Relaxed crystal structures

Zr2Mo3Ir (P63/mmc), relaxed in r2SCAN:
{"group": "P6_3/mmc", "cell": {"a": 5.214, "c": 9.043}, "sites": [["Zr", "4f", "1/3", "2/3", 0.0592], ["Mo", "6h", 0.8292, 0.6584, 0.25], ["Ir", "2a", 0, 0, 0]]}

Zr2Co3Si (P63/mmc), relaxed in r2SCAN:
{"group": "P6_3/mmc", "cell": {"a": 5, "c": 7.549}, "sites": [["Zr", "4f", "1/3", "2/3", 0.0608], ["Co", "6h", 0.8317, 0.6634, 0.25], ["Si", "2a", 0, 0, 0]]}

Zr2Ni3Ge (P63/mmc), relaxed in r2SCAN:
{"group": "P6_3/mmc", "cell": {"a": 5.036, "c": 7.849}, "sites": [["Zr", "4f", "1/3", "2/3", 0.0544], ["Ni", "6h", 0.83, 0.66, 0.25], ["Ge", "2a", 0, 0, 0]]}

Zr2Tc3Si (P63/mmc), relaxed in r2SCAN:
{"group": "P6_3/mmc", "cell": {"a": 5.23, "c": 8.366}, "sites": [["Zr", "4f", "1/3", "2/3", 0.0651], ["Tc", "6h", 0.8288, 0.6576, 0.25], ["Si", "2a", 0, 0, 0]]}

Zr2Al3Si (P63/mmc), relaxed in r2SCAN:
{"group": "P6_3/mmc", "cell": {"a": 5.189, "c": 8.715}, "sites": [["Zr", "4f", "1/3", "2/3", 0.0657], ["Al", "6h", 0.8305, 0.661, 0.25], ["Si", "2a", 0, 0, 0]]}

Zr2GaAl3 (P63/mmc), relaxed in r2SCAN:
{"group": "P6_3/mmc", "cell": {"a": 5.263, "c": 8.698}, "sites": [["Zr", "4f", "1/3", "2/3", 0.0674], ["Al", "6h", 0.8291, 0.6582, 0.25], ["Ga", "2a", 0, 0, 0]]}

Zr2NiAl3 (P63/mmc), relaxed in r2SCAN:
{"group": "P6_3/mmc", "cell": {"a": 5.287, "c": 8.205}, "sites": [["Zr", "4f", "1/3", "2/3", 0.0656], ["Al", "6h", 0.8338, 0.6676, 0.25], ["Ni", "2a", 0, 0, 0]]}

Zr2CoAl3 (P63/mmc), relaxed in r2SCAN:
{"group": "P6_3/mmc", "cell": {"a": 5.265, "c": 8.305}, "sites": [["Zr", "4f", "1/3", "2/3", 0.0623], ["Al", "6h", 0.834, 0.668, 0.25], ["Co", "2a", 0, 0, 0]]}

Zr2NiGa3 (P63/mmc), relaxed in r2SCAN:
{"group": "P6_3/mmc", "cell": {"a": 5.244, "c": 8.123}, "sites": [["Zr", "4f", "1/3", "2/3", 0.0659], ["Ga", "6h", 0.8327, 0.6654, 0.25], ["Ni", "2a", 0, 0, 0]]}
